Relaxed structures from a DFT study of interstitial S inside the layer in free-standing monolayer 1T-HfS2

They can include metastable forms and reference structures, such as a clean host or a free molecule. Learned potentials proposed many of the starting structures, and made any amorphous part.

A slab (Hf36S73, charge +2, net moment 2 μB), relaxed in HSE06:
109
Lattice="21.8967 0 0 -10.9484 18.9631 0 0 0 19" pbc="T T F"
S 20.069 1.055 7.011
S 20.073 1.053 8.908
S -1.823 13.696 8.935
S 5.476 1.075 8.997
S 9.125 1.073 8.99
S 12.775 1.075 9
S 3.626 4.201 9.047
S 7.293 4.219 9.029
S 10.958 4.219 9.03
S 14.624 4.2 9.05
S -1.824 7.36 9.001
S 1.844 7.365 8.998
S 5.475 7.367 9.029
S 9.125 7.375 9.031
S 12.775 7.366 9.03
S 16.406 7.364 8.999
S -3.661 10.526 8.958
S 0.014 10.526 8.958
S 3.667 10.526 8.991
S 7.307 10.54 9.031
S 10.942 10.54 9.03
S 14.582 10.526 8.991
S -5.488 13.69 8.958
S 1.841 13.69 8.959
S 5.494 13.687 9
S 9.125 13.724 9.05
S 12.756 13.685 8.999
S -7.311 16.864 9
S -3.65 16.872 8.957
S 0.004 16.872 8.959
S 3.664 16.865 9.003
S 1.782 1.022 9.098
S 16.467 1.022 9.102
S -0.049 4.193 9.099
S 18.297 4.193 9.1
S 7.294 16.911 9.102
S 10.955 16.909 9.099
Hf 3.744 0.002 10.427
Hf 7.326 0 10.417
Hf 10.924 0 10.418
Hf 14.506 0.002 10.431
Hf -3.697 6.401 10.429
Hf 0.049 6.401 10.428
Hf -5.485 9.505 10.418
Hf -1.824 9.509 10.383
Hf 1.838 9.505 10.418
Hf -7.284 12.621 10.418
Hf -3.642 12.646 10.371
Hf -0.005 12.646 10.371
Hf 3.637 12.621 10.419
Hf -9.078 15.721 10.429
Hf 5.431 15.722 10.431
Hf -5.45 15.79 10.382
Hf -1.823 15.796 10.37
Hf 1.803 15.79 10.384
Hf 1.845 3.172 10.509
Hf 5.49 3.176 10.473
Hf 9.125 3.17 10.457
Hf 12.759 3.176 10.476
Hf 16.404 3.172 10.513
Hf 3.671 6.327 10.474
Hf 7.307 6.326 10.465
Hf 10.942 6.326 10.466
Hf 14.578 6.327 10.476
Hf 5.483 9.477 10.458
Hf 9.125 9.474 10.467
Hf 12.766 9.477 10.458
Hf 7.306 12.622 10.476
Hf 10.944 12.622 10.476
Hf 9.125 15.781 10.511
Hf -1.824 3.417 10.685
Hf -10.725 18.836 10.684
Hf 7.078 18.836 10.688
S -5.455 11.599 11.841
S -1.824 11.601 11.814
S 1.808 11.599 11.841
S -3.638 14.744 11.813
S -0.009 14.744 11.814
S -1.824 17.89 11.84
S -0.053 2.076 11.887
S 3.661 2.088 11.899
S 7.304 2.089 11.875
S 10.945 2.089 11.876
S 14.588 2.089 11.902
S 18.303 2.077 11.89
S 1.815 5.286 11.899
S 5.475 5.267 11.903
S 9.124 5.264 11.896
S 12.774 5.268 11.906
S 16.435 5.287 11.902
S 3.637 8.441 11.876
S 7.296 8.43 11.897
S 10.953 8.43 11.897
S 14.613 8.442 11.877
S -3.643 8.462 11.855
S -0.004 8.461 11.854
S 5.457 11.594 11.877
S 9.125 11.589 11.906
S 12.793 11.595 11.877
S -7.266 14.738 11.854
S 3.619 14.738 11.856
S 7.279 14.75 11.902
S 10.972 14.75 11.901
S -5.447 17.889 11.853
S 1.799 17.889 11.855
S 9.126 17.973 11.889
S -1.823 5.413 11.987
S -8.996 17.838 11.985
S 5.35 17.838 11.989

A slab (Hf36S73, charge +1, net moment 1 μB), relaxed in HSE06:
109
Lattice="21.8967 0 0 -10.9484 18.9631 0 0 0 19" pbc="T T F"
S 20.069 2.195 7.488
S 20.073 0.25 7.941
S 1.82 1.027 8.45
S 16.428 1.027 8.448
S 0.083 4.381 8.44
S 18.165 4.381 8.438
S 5.494 1.067 8.504
S 9.123 1.065 8.54
S 12.753 1.067 8.502
S 3.68 4.254 8.506
S 14.568 4.254 8.504
S 7.289 16.73 8.531
S 10.958 16.731 8.532
S -7.302 16.813 8.533
S 3.653 16.813 8.532
S -3.647 16.853 8.55
S -0.003 16.852 8.549
S 7.305 4.234 8.561
S 10.941 4.234 8.56
S 1.861 7.439 8.563
S 5.485 7.392 8.599
S 9.123 7.385 8.61
S 12.762 7.392 8.598
S 16.386 7.439 8.561
S -1.824 7.452 8.551
S 3.667 10.54 8.615
S 7.305 10.522 8.636
S 10.942 10.522 8.635
S 14.58 10.54 8.614
S -3.661 10.561 8.596
S 0.012 10.561 8.596
S 5.483 13.646 8.601
S 9.123 13.644 8.622
S 12.764 13.647 8.601
S -5.483 13.681 8.588
S -1.825 13.695 8.584
S 1.834 13.68 8.589
Hf -1.824 3.372 9.819
Hf 3.686 0 9.883
Hf 14.561 0 9.881
Hf 1.838 3.182 9.856
Hf 16.409 3.182 9.854
Hf -10.858 18.849 9.904
Hf 7.209 18.849 9.901
Hf 7.308 0.004 9.968
Hf 10.94 0.004 9.967
Hf 5.476 3.171 9.968
Hf 9.124 3.166 9.991
Hf 12.771 3.171 9.966
Hf 3.657 6.335 10.008
Hf 7.301 6.319 10.029
Hf 10.946 6.319 10.028
Hf 14.59 6.335 10.005
Hf -3.68 6.413 9.958
Hf 0.031 6.414 9.959
Hf -5.485 9.511 10.04
Hf -1.825 9.53 10.013
Hf 1.835 9.512 10.041
Hf -7.293 12.63 10.048
Hf 3.644 12.63 10.049
Hf -3.649 12.661 10.028
Hf -0.001 12.661 10.028
Hf 5.448 15.738 9.995
Hf 9.124 15.744 10.033
Hf 12.799 15.738 9.995
Hf -5.465 15.802 9.983
Hf -1.825 15.809 9.992
Hf 1.815 15.802 9.982
Hf 5.479 9.476 10.066
Hf 9.124 9.465 10.074
Hf 12.768 9.476 10.065
Hf 7.301 12.611 10.075
Hf 10.947 12.611 10.075
S -0.112 2.086 11.126
S 18.359 2.085 11.124
S 3.599 2.102 11.331
S 14.649 2.102 11.329
S -1.825 5.311 11.338
S 9.123 17.955 11.316
S 7.284 2.105 11.404
S 10.964 2.105 11.403
S 1.801 5.231 11.372
S 5.458 5.244 11.433
S 12.79 5.244 11.431
S 16.446 5.23 11.37
S -3.65 8.449 11.449
S 0 8.449 11.45
S -3.651 14.78 11.44
S 0.002 14.78 11.44
S -9.123 17.918 11.361
S -5.502 17.937 11.382
S -1.825 17.93 11.411
S 1.853 17.938 11.381
S 5.474 17.918 11.359
S 9.124 5.248 11.451
S 3.639 8.411 11.472
S 7.294 8.404 11.492
S 10.953 8.404 11.492
S 14.608 8.411 11.47
S -5.467 11.606 11.48
S -1.825 11.613 11.465
S 1.817 11.606 11.48
S 5.463 11.583 11.498
S 9.124 11.574 11.512
S 12.784 11.582 11.498
S -7.287 14.765 11.451
S 3.637 14.765 11.451
S 7.287 14.753 11.469
S 10.96 14.753 11.469

A slab (Hf36S73, charge +1, net moment 1 μB), relaxed in HSE06:
109
Lattice="21.8967 0 0 -10.9484 18.9631 0 0 0 19" pbc="T T F"
S 19.812 2.335 7.336
S 20.036 0.709 8.481
S 0.173 4.308 8.599
S 18.091 4.294 8.568
S 1.848 1.027 8.717
S 16.387 1.007 8.699
S 5.507 1.075 8.736
S 12.736 1.062 8.729
S 3.7 4.233 8.737
S 14.555 4.217 8.712
S -1.811 7.405 8.679
S 1.87 7.405 8.732
S 16.396 7.398 8.702
S -3.655 10.546 8.728
S 0.022 10.545 8.744
S -5.478 13.689 8.749
S -7.289 16.847 8.739
S -3.642 16.861 8.75
S 9.123 1.067 8.759
S 7.313 4.232 8.777
S 10.935 4.227 8.766
S 5.495 7.39 8.783
S 9.124 7.387 8.786
S 12.755 7.387 8.757
S 3.667 10.539 8.783
S 7.303 10.542 8.798
S 10.941 10.543 8.784
S 14.582 10.543 8.751
S -1.82 13.693 8.751
S 1.83 13.682 8.77
S 5.471 13.669 8.779
S 9.118 13.691 8.775
S 12.767 13.683 8.755
S 3.632 16.827 8.752
S 7.248 16.824 8.761
S -0.007 16.854 8.756
S 10.97 16.875 8.761
Hf -1.786 3.18 9.74
Hf 3.729 0.009 10.132
Hf 1.865 3.18 10.135
Hf 16.391 3.153 10.115
Hf -3.641 6.349 10.101
Hf 0.015 6.345 10.119
Hf -1.819 9.493 10.136
Hf 3.564 18.957 10.127
Hf 7.321 0.002 10.191
Hf 10.924 0 10.191
Hf 5.495 3.184 10.206
Hf 9.126 3.173 10.215
Hf 12.758 3.18 10.185
Hf 3.662 6.335 10.192
Hf 7.308 6.332 10.224
Hf 10.949 6.33 10.21
Hf 14.596 6.326 10.152
Hf 1.831 9.479 10.196
Hf 5.481 9.483 10.231
Hf 9.127 9.482 10.227
Hf 12.772 9.482 10.205
Hf 16.418 9.48 10.158
Hf -7.287 12.625 10.197
Hf -3.647 12.638 10.177
Hf -0.004 12.637 10.194
Hf 3.635 12.62 10.228
Hf 7.303 12.635 10.235
Hf 10.943 12.638 10.22
Hf 5.438 15.737 10.19
Hf -5.459 15.794 10.17
Hf -1.828 15.792 10.182
Hf 1.803 15.787 10.188
Hf 9.118 15.804 10.17
Hf 12.801 15.75 10.162
Hf 7.108 18.887 10.234
Hf -10.762 18.917 10.265
S 18.359 2.144 11.359
S -0.097 2.163 11.404
S -1.826 5.15 11.379
S 16.455 5.248 11.541
S 9.117 18 11.501
S 3.643 2.105 11.589
S 7.302 2.102 11.633
S 10.956 2.104 11.626
S 14.612 2.102 11.572
S 1.808 5.26 11.584
S 5.471 5.271 11.643
S 12.795 5.27 11.618
S -3.641 8.401 11.565
S -0.014 8.408 11.587
S 3.643 8.423 11.643
S 10.961 8.431 11.649
S 14.615 8.416 11.606
S -5.468 11.578 11.614
S -1.832 11.569 11.607
S 1.81 11.581 11.643
S 12.782 11.594 11.636
S -3.652 14.744 11.615
S -0.012 14.745 11.628
S 3.631 14.749 11.645
S -7.294 14.756 11.617
S 7.303 14.773 11.634
S 10.949 14.778 11.616
S -9.057 17.907 11.643
S -5.472 17.91 11.607
S -1.827 17.903 11.627
S 1.818 17.912 11.613
S 5.402 17.902 11.641
S 9.134 5.271 11.651
S 7.305 8.432 11.664
S 5.473 11.594 11.663
S 9.131 11.599 11.662

A slab (Hf36S73, charge -1, net moment 1 μB), relaxed in r2SCAN+rVV10:
109
Lattice="21.7999 0 0 -10.8999 18.8793 0 0 0 19" pbc="T T F"
S 19.974 2.151 7.275
S 19.982 0.641 8.642
S 0.165 4.348 8.598
S 17.999 4.351 8.603
S 1.853 1.018 8.697
S 16.315 1.019 8.704
S 3.687 4.227 8.736
S 14.481 4.227 8.745
S 5.485 1.06 8.759
S 9.086 1.061 8.799
S 12.685 1.061 8.766
S 7.284 4.215 8.798
S 10.887 4.215 8.802
S -1.818 7.403 8.759
S 1.848 7.395 8.775
S 5.47 7.367 8.809
S 9.086 7.36 8.823
S 12.7 7.366 8.816
S 16.318 7.395 8.783
S -3.638 10.509 8.831
S 0.004 10.51 8.829
S 3.641 10.503 8.835
S 7.27 10.496 8.84
S 10.9 10.496 8.842
S 14.527 10.501 8.839
S -5.445 13.626 8.838
S -1.816 13.634 8.837
S 1.813 13.628 8.838
S 5.443 13.61 8.829
S 9.084 13.611 8.822
S 12.726 13.609 8.828
S 7.218 16.717 8.781
S 10.949 16.716 8.778
S -7.244 16.752 8.791
S -3.624 16.777 8.812
S -0.007 16.778 8.815
S 3.613 16.755 8.796
Hf 19.983 3.1 9.603
Hf 1.822 3.162 10.106
Hf 16.345 3.162 10.113
Hf 3.687 0.002 10.165
Hf 7.281 0.001 10.237
Hf 10.887 0.001 10.24
Hf 14.481 0.003 10.174
Hf 5.454 3.16 10.216
Hf 9.084 3.153 10.246
Hf 12.713 3.16 10.224
Hf -3.617 6.294 10.188
Hf -0.015 6.294 10.181
Hf 3.628 6.304 10.208
Hf 14.54 6.305 10.218
Hf -9.062 15.698 10.24
Hf 5.431 15.698 10.243
Hf 9.084 15.739 10.206
Hf -10.75 18.84 10.218
Hf 7.119 18.84 10.223
Hf 7.267 6.3 10.253
Hf 10.901 6.3 10.257
Hf -5.447 9.436 10.266
Hf -1.816 9.447 10.25
Hf 1.815 9.436 10.26
Hf 5.451 9.446 10.272
Hf 9.084 9.444 10.278
Hf 12.718 9.446 10.277
Hf -7.255 12.579 10.291
Hf -3.631 12.589 10.286
Hf -0.001 12.589 10.285
Hf 3.624 12.579 10.29
Hf 7.268 12.59 10.285
Hf 10.9 12.59 10.285
Hf -5.438 15.728 10.257
Hf -1.816 15.732 10.265
Hf 1.806 15.728 10.26
S -0.107 2.158 11.371
S 18.277 2.158 11.374
S -1.814 5.092 11.414
S 9.086 17.9 11.546
S 3.603 2.107 11.598
S 14.565 2.107 11.606
S 1.806 5.216 11.608
S 16.363 5.216 11.616
S 7.258 2.103 11.67
S 10.907 2.103 11.674
S 5.438 5.24 11.667
S 9.082 5.243 11.691
S 12.728 5.241 11.674
S -3.629 8.367 11.675
S 0 8.365 11.671
S 3.631 8.371 11.691
S 7.265 8.385 11.708
S 10.901 8.385 11.712
S 14.536 8.373 11.698
S -5.446 11.532 11.725
S -1.815 11.527 11.715
S 1.814 11.529 11.722
S 5.452 11.533 11.721
S 9.084 11.54 11.725
S 12.716 11.535 11.723
S -7.255 14.688 11.71
S -3.631 14.692 11.714
S -0.001 14.691 11.715
S 3.623 14.686 11.711
S 7.276 14.704 11.691
S 10.893 14.705 11.69
S -9.032 17.835 11.667
S -5.455 17.848 11.665
S -1.817 17.841 11.696
S 1.821 17.847 11.671
S 5.401 17.834 11.673

A slab (Hf36S73, charge -1, net moment 1 μB), relaxed in r2SCAN+rVV10:
109
Lattice="21.7999 0 0 -10.8999 18.8793 0 0 0 19" pbc="T T F"
S 9.084 18.412 7.373
S 19.984 1.726 8.202
S 1.902 1.151 8.258
S 16.266 1.151 8.258
S 7.096 16.469 8.269
S 11.072 16.469 8.269
S 5.488 1.064 8.458
S 9.084 1.051 8.517
S 12.68 1.064 8.459
S 7.276 4.228 8.542
S 10.892 4.228 8.542
S 3.644 4.274 8.526
S 14.524 4.274 8.526
S 9.084 13.476 8.476
S -7.216 16.713 8.481
S 3.584 16.713 8.481
S -0.019 4.357 8.607
S 18.187 4.358 8.607
S 9.084 7.347 8.617
S 5.44 7.362 8.64
S 12.728 7.362 8.64
S 7.254 10.438 8.633
S 10.915 10.438 8.634
S 5.404 13.535 8.589
S 12.764 13.535 8.589
S -3.615 16.749 8.568
S -0.017 16.749 8.568
S -1.816 7.407 8.738
S 1.806 7.395 8.699
S 16.362 7.395 8.699
S 3.611 10.463 8.698
S 14.557 10.463 8.698
S -5.426 13.587 8.655
S -1.816 13.6 8.689
S 1.794 13.587 8.655
S -3.62 10.486 8.75
S -0.012 10.486 8.75
Hf 7.391 18.872 9.24
Hf 10.777 18.872 9.24
Hf 9.083 15.699 9.679
Hf -7.316 18.87 9.809
Hf 3.684 18.87 9.809
Hf 7.253 0.005 9.949
Hf 10.915 0.005 9.949
Hf 5.427 3.137 9.924
Hf 12.741 3.137 9.924
Hf 1.775 3.155 9.88
Hf 16.394 3.155 9.88
Hf 9.084 3.141 9.961
Hf 7.265 6.282 10.038
Hf 10.903 6.282 10.038
Hf 7.257 12.577 10.012
Hf 10.911 12.578 10.013
Hf -9.078 15.741 9.967
Hf -5.454 15.74 10.007
Hf 1.821 15.74 10.007
Hf 5.445 15.741 9.967
Hf -3.639 6.316 10.138
Hf 0.008 6.317 10.138
Hf 3.63 6.287 10.073
Hf 14.538 6.287 10.073
Hf 5.449 9.432 10.112
Hf 9.084 9.435 10.079
Hf 12.719 9.432 10.112
Hf 3.64 12.588 10.097
Hf 14.528 12.588 10.097
Hf -1.816 15.742 10.055
Hf -1.815 3.214 10.168
Hf -5.451 9.448 10.181
Hf 1.819 9.448 10.181
Hf -1.816 9.454 10.219
Hf -3.636 12.595 10.156
Hf 0.004 12.595 10.155
S 9.084 17.934 10.872
S -9.252 17.936 11.085
S 5.62 17.936 11.085
S 0.024 1.913 11.172
S 18.144 1.913 11.171
S 3.599 2.058 11.295
S 14.569 2.058 11.296
S 7.348 14.75 11.32
S 10.82 14.75 11.32
S 7.249 2.096 11.381
S 10.919 2.096 11.381
S 5.458 5.186 11.449
S 12.71 5.186 11.449
S -5.516 17.887 11.351
S -1.816 17.882 11.416
S 1.884 17.887 11.351
S 1.839 5.161 11.476
S 9.084 5.204 11.452
S 16.329 5.161 11.476
S 7.279 8.358 11.516
S 10.889 8.358 11.516
S 5.482 11.552 11.521
S 9.084 11.551 11.472
S 12.686 11.552 11.522
S -7.278 14.724 11.461
S -3.647 14.747 11.511
S 0.015 14.747 11.511
S 3.647 14.724 11.461
S -1.816 5.278 11.592
S -3.651 8.399 11.627
S 0.02 8.399 11.627
S 3.659 8.359 11.563
S 14.509 8.359 11.564
S -5.466 11.564 11.588
S -1.816 11.582 11.619
S 1.834 11.564 11.588

A slab (Hf36S73, charge -1, net moment 1 μB), relaxed in HSE06:
109
Lattice="21.8967 0 0 -10.9484 18.9631 0 0 0 19" pbc="T T F"
S 9.125 18.484 7.36
S 20.072 1.726 8.225
S 1.916 1.165 8.263
S 16.332 1.166 8.262
S 7.129 16.54 8.269
S 11.119 16.54 8.271
S 5.513 1.073 8.469
S 9.124 1.059 8.528
S 12.735 1.073 8.467
S 3.659 4.297 8.54
S 14.589 4.297 8.538
S 9.124 13.534 8.486
S -7.247 16.788 8.491
S 3.598 16.788 8.489
S 7.307 4.25 8.554
S 10.94 4.25 8.554
S -0.025 4.381 8.626
S 18.273 4.382 8.626
S 9.124 7.383 8.632
S 7.285 10.486 8.648
S 10.963 10.487 8.649
S 5.427 13.596 8.6
S 12.821 13.596 8.602
S -3.632 16.826 8.581
S -0.018 16.826 8.58
S 1.812 7.431 8.718
S 5.463 7.397 8.656
S 12.785 7.397 8.655
S 16.436 7.431 8.718
S 3.626 10.511 8.715
S 14.622 10.512 8.715
S -5.45 13.649 8.671
S 1.802 13.649 8.67
S -1.825 13.663 8.704
S -1.824 7.442 8.76
S -3.637 10.535 8.769
S -0.012 10.535 8.768
Hf 7.43 18.955 9.223
Hf 10.819 18.955 9.224
Hf 9.123 15.773 9.676
Hf -7.352 18.956 9.812
Hf 3.703 18.957 9.81
Hf 1.78 3.169 9.886
Hf 5.45 3.153 9.932
Hf 12.798 3.153 9.931
Hf 16.468 3.169 9.886
Hf 7.284 0.009 9.957
Hf 10.964 0.009 9.956
Hf 9.124 3.157 9.969
Hf 7.297 6.312 10.048
Hf 10.951 6.312 10.048
Hf 7.29 12.637 10.022
Hf 10.958 12.637 10.023
Hf -9.12 15.814 9.97
Hf -5.479 15.813 10.017
Hf 1.829 15.813 10.016
Hf 5.471 15.814 9.968
Hf 3.647 6.317 10.086
Hf 14.601 6.317 10.085
Hf 5.474 9.476 10.125
Hf 9.124 9.479 10.089
Hf 12.774 9.476 10.124
Hf 3.657 12.647 10.107
Hf 14.591 12.648 10.108
Hf -1.825 15.816 10.065
Hf -1.824 3.228 10.181
Hf -3.659 6.348 10.156
Hf 0.01 6.348 10.155
Hf -5.477 9.495 10.196
Hf -1.824 9.5 10.233
Hf 1.828 9.495 10.196
Hf -3.652 12.654 10.168
Hf 0.004 12.654 10.167
S 9.124 18.017 10.86
S -9.3 18.021 11.075
S 5.651 18.021 11.073
S 0.024 1.915 11.167
S 18.224 1.915 11.166
S 3.612 2.068 11.298
S 14.635 2.068 11.297
S 7.382 14.82 11.32
S 10.865 14.82 11.321
S 7.281 2.109 11.386
S 10.968 2.109 11.385
S -5.543 17.971 11.354
S -1.824 17.966 11.421
S 1.894 17.971 11.352
S 1.848 5.184 11.484
S 5.483 5.211 11.457
S 9.124 5.229 11.458
S 12.766 5.21 11.456
S 16.399 5.184 11.483
S 7.312 8.397 11.524
S 10.937 8.397 11.524
S 5.506 11.606 11.529
S 9.124 11.606 11.479
S 12.742 11.606 11.529
S -7.312 14.793 11.467
S -3.663 14.816 11.518
S 0.015 14.816 11.518
S 3.664 14.793 11.465
S -1.824 5.307 11.605
S -3.668 8.441 11.64
S 0.02 8.441 11.64
S 3.676 8.399 11.574
S 14.572 8.399 11.573
S -5.491 11.619 11.597
S -1.824 11.638 11.629
S 1.843 11.62 11.597

A slab (Hf36S73, charge -2), relaxed in r2SCAN+rVV10:
109
Lattice="21.7999 0 0 -10.8999 18.8793 0 0 0 19" pbc="T T F"
S 9.086 17.831 7.408
S 19.987 1.61 8.087
S 6.784 16.502 8.088
S 11.388 16.502 8.086
S 1.96 1.13 8.181
S 16.213 1.13 8.183
S 9.087 13.475 8.181
S 5.519 1.045 8.441
S 12.654 1.046 8.443
S 3.667 4.255 8.44
S 14.506 4.255 8.443
S 7.234 10.434 8.44
S 10.94 10.433 8.441
S 9.087 1.03 8.518
S 7.285 4.204 8.473
S 10.889 4.204 8.475
S 0.01 4.341 8.466
S 18.162 4.341 8.468
S 9.087 7.326 8.473
S 5.437 7.352 8.516
S 12.737 7.351 8.518
S 5.331 13.557 8.467
S 12.842 13.556 8.467
S -7.134 16.716 8.467
S 3.507 16.716 8.469
S -1.814 7.412 8.631
S 1.809 7.395 8.592
S 16.363 7.394 8.595
S 3.586 10.472 8.592
S 14.587 10.471 8.594
S -5.387 13.601 8.631
S 1.759 13.601 8.631
S -3.59 16.747 8.594
S -0.037 16.748 8.595
S -3.609 10.501 8.695
S -0.019 10.502 8.695
S -1.814 13.611 8.695
Hf 9.086 15.87 9.072
Hf 7.388 18.812 9.072
Hf 10.785 18.812 9.072
Hf 1.774 3.123 9.778
Hf 16.4 3.123 9.781
Hf 7.268 12.639 9.779
Hf 10.906 12.639 9.78
Hf -7.308 18.851 9.78
Hf 3.68 18.851 9.782
Hf 5.429 3.133 9.871
Hf 9.087 3.146 9.919
Hf 12.745 3.132 9.875
Hf 7.268 6.295 9.918
Hf 10.905 6.294 9.92
Hf 9.086 9.469 9.872
Hf 7.257 0.003 9.966
Hf 10.915 0.003 9.967
Hf -1.813 3.154 9.963
Hf 0.006 6.289 10.015
Hf 3.632 6.282 9.964
Hf 14.541 6.282 9.968
Hf 18.167 6.289 10.017
Hf 5.461 9.45 9.964
Hf 12.712 9.45 9.966
Hf -7.269 12.586 10.017
Hf 3.642 12.586 10.016
Hf -9.074 15.73 9.962
Hf -5.45 15.738 10.017
Hf 1.821 15.738 10.018
Hf 5.446 15.729 9.963
Hf -5.45 9.439 10.093
Hf -1.813 9.437 10.147
Hf 1.822 9.439 10.09
Hf -3.632 12.588 10.146
Hf 0.006 12.588 10.147
Hf -1.814 15.736 10.093
S 9.087 17.831 10.7
S 0.009 1.892 11.034
S 18.165 1.891 11.036
S 7.451 14.783 11.035
S 10.721 14.783 11.035
S -9.257 17.939 11.035
S 5.63 17.939 11.036
S 3.594 2.074 11.239
S 14.579 2.073 11.242
S 9.086 11.587 11.24
S 7.251 2.126 11.359
S 10.921 2.126 11.361
S -1.813 5.243 11.437
S 1.839 5.156 11.361
S 5.467 5.216 11.358
S 9.086 5.245 11.361
S 12.705 5.216 11.361
S 16.335 5.155 11.364
S 3.687 8.362 11.445
S 7.302 8.394 11.358
S 10.87 8.394 11.359
S 14.486 8.363 11.448
S 5.54 11.566 11.362
S 12.633 11.567 11.363
S -7.265 14.686 11.437
S 3.638 14.684 11.437
S -5.515 17.892 11.363
S -1.814 17.889 11.447
S 1.888 17.891 11.365
S -3.655 8.364 11.531
S 0.029 8.364 11.529
S -5.483 11.53 11.531
S 1.856 11.529 11.53
S -3.642 14.72 11.531
S 0.014 14.719 11.531
S -1.813 11.538 11.592

A slab (Hf36S73, charge -2), relaxed in HSE06:
109
Lattice="21.8967 0 0 -10.9484 18.9631 0 0 0 19" pbc="T T F"
S 9.123 17.911 7.424
S 20.072 1.61 8.093
S 6.816 16.579 8.093
S 11.428 16.579 8.094
S 1.964 1.137 8.185
S 16.28 1.137 8.185
S 9.122 13.533 8.186
S 5.538 1.049 8.44
S 12.707 1.049 8.439
S 3.675 4.273 8.441
S 14.57 4.274 8.439
S 7.26 10.483 8.441
S 10.984 10.483 8.441
S 9.122 1.035 8.515
S 7.312 4.224 8.468
S 10.931 4.224 8.467
S 0.003 4.358 8.475
S 18.242 4.358 8.475
S 5.456 7.385 8.515
S 9.122 7.359 8.468
S 12.789 7.385 8.514
S 5.35 13.621 8.476
S 12.894 13.622 8.477
S -7.174 16.787 8.476
S 3.521 16.788 8.475
S -1.826 7.44 8.632
S 1.812 7.426 8.595
S 16.433 7.426 8.594
S 3.598 10.521 8.596
S 14.646 10.522 8.595
S -5.421 13.665 8.633
S 1.768 13.665 8.633
S -3.614 16.821 8.596
S -0.039 16.821 8.595
S -3.631 10.547 8.689
S -0.021 10.547 8.689
S -1.826 13.674 8.689
Hf 9.122 15.944 9.075
Hf 7.42 18.893 9.074
Hf 10.825 18.894 9.075
Hf 1.776 3.134 9.782
Hf 16.469 3.134 9.78
Hf 7.297 12.698 9.78
Hf 10.948 12.697 9.78
Hf -7.347 18.936 9.777
Hf 3.695 18.936 9.778
Hf 5.448 3.147 9.863
Hf 12.797 3.147 9.861
Hf 9.122 3.16 9.912
Hf 7.296 6.323 9.912
Hf 10.948 6.323 9.911
Hf 9.122 9.511 9.864
Hf 7.284 0.004 9.961
Hf 10.96 0.004 9.96
Hf -1.826 3.164 9.963
Hf 0.002 6.316 10.018
Hf 3.644 6.309 9.961
Hf 14.601 6.309 9.96
Hf 18.242 6.316 10.018
Hf 5.482 9.493 9.961
Hf 12.763 9.492 9.961
Hf 3.655 12.643 10.02
Hf 14.59 12.643 10.02
Hf -9.124 15.803 9.966
Hf -5.479 15.81 10.021
Hf 1.826 15.81 10.021
Hf 5.47 15.802 9.964
Hf -1.826 9.479 10.135
Hf 1.827 9.481 10.088
Hf 16.418 9.481 10.087
Hf -3.653 12.644 10.134
Hf 0.001 12.644 10.134
Hf -1.827 15.807 10.088
S 9.122 17.91 10.703
S 0.005 1.898 11.033
S 18.239 1.898 11.031
S 7.483 14.849 11.032
S 10.761 14.848 11.034
S -9.303 18.023 11.032
S 5.651 18.022 11.031
S 3.609 2.084 11.234
S 14.636 2.085 11.233
S 9.122 11.635 11.235
S 7.279 2.137 11.348
S 10.966 2.137 11.347
S 5.488 5.238 11.348
S 12.756 5.238 11.347
S 9.122 5.269 11.35
S 7.332 8.43 11.348
S 10.913 8.43 11.348
S 1.845 5.181 11.359
S 16.4 5.18 11.358
S -1.826 5.27 11.437
S 3.698 8.4 11.438
S 14.547 8.4 11.438
S 5.56 11.615 11.359
S 12.684 11.615 11.359
S -7.299 14.749 11.439
S 3.647 14.749 11.438
S -5.542 17.974 11.358
S -1.826 17.969 11.438
S 1.889 17.974 11.358
S -3.674 8.405 11.522
S 0.022 8.405 11.522
S -5.507 11.581 11.522
S 1.855 11.582 11.522
S -3.659 14.781 11.523
S 0.007 14.781 11.522
S -1.826 11.59 11.576
